Relaxed structures: La2RhAs2

Films of La2RhAs2 were cut with (10-10) or (11-20) faces. Each has the bulk's composition, and bare surfaces. Indices refer to the conventional cell of the ordered crystal (P63/mmc). The in-plane lattice was held at the bulk's, and all atoms relaxed.

The (10-10) surface of La2RhAs2 (P63/mmc), 11.0 Å film, relaxed in r2SCAN:
30
Lattice="4.2886 0 0 0 15.7405 0 0 0 22.8086" pbc="T T F"
As 0 3.935 6.577
La 0 9.834 6.754
La 0 13.777 6.754
Rh 2.144 3.935 7.516
Rh 2.144 11.805 7.584
As 2.144 8.048 7.725
As 2.144 15.562 7.725
La 0 1.752 8.814
La 0 6.119 8.814
As 0 11.805 9.006
As 2.144 3.935 9.96
La 2.144 9.774 10.318
La 2.144 13.837 10.318
Rh 0 3.935 11.348
As 0 0 11.404
As 0 7.87 11.404
Rh 0 11.805 11.46
La 2.144 1.903 12.49
La 2.144 5.967 12.49
As 2.144 11.805 12.848
As 0 3.935 13.803
La 0 9.622 13.995
La 0 13.989 13.995
As 2.144 0.178 15.084
As 2.144 7.692 15.084
Rh 2.144 3.935 15.225
Rh 2.144 11.805 15.293
La 0 1.963 16.055
La 0 5.907 16.055
As 0 11.805 16.232

The (10-10) surface of La2RhAs2 (P63/mmc), 11.0 Å film, relaxed in PBEsol:
30
Lattice="4.2472 0 0 0 15.4903 0 0 0 22.8086" pbc="T T F"
As 0 3.873 6.589
La 0 9.681 6.81
La 0 13.554 6.81
Rh 2.124 3.873 7.536
Rh 2.124 11.618 7.645
As 2.124 7.916 7.771
As 2.124 15.319 7.771
La 0 1.739 8.854
La 0 6.006 8.854
As 0 11.618 9.051
As 2.124 3.873 9.966
La 2.124 9.624 10.33
La 2.124 13.612 10.33
Rh 0 3.873 11.315
As 0 0 11.404
As 0 7.745 11.404
Rh 0 11.618 11.493
La 2.124 1.879 12.478
La 2.124 5.867 12.478
As 2.124 11.618 12.842
As 0 3.873 13.757
La 0 9.484 13.955
La 0 13.751 13.955
As 2.124 0.171 15.038
As 2.124 7.574 15.038
Rh 2.124 3.873 15.164
Rh 2.124 11.618 15.273
La 0 1.936 15.998
La 0 5.809 15.998
As 0 11.618 16.22
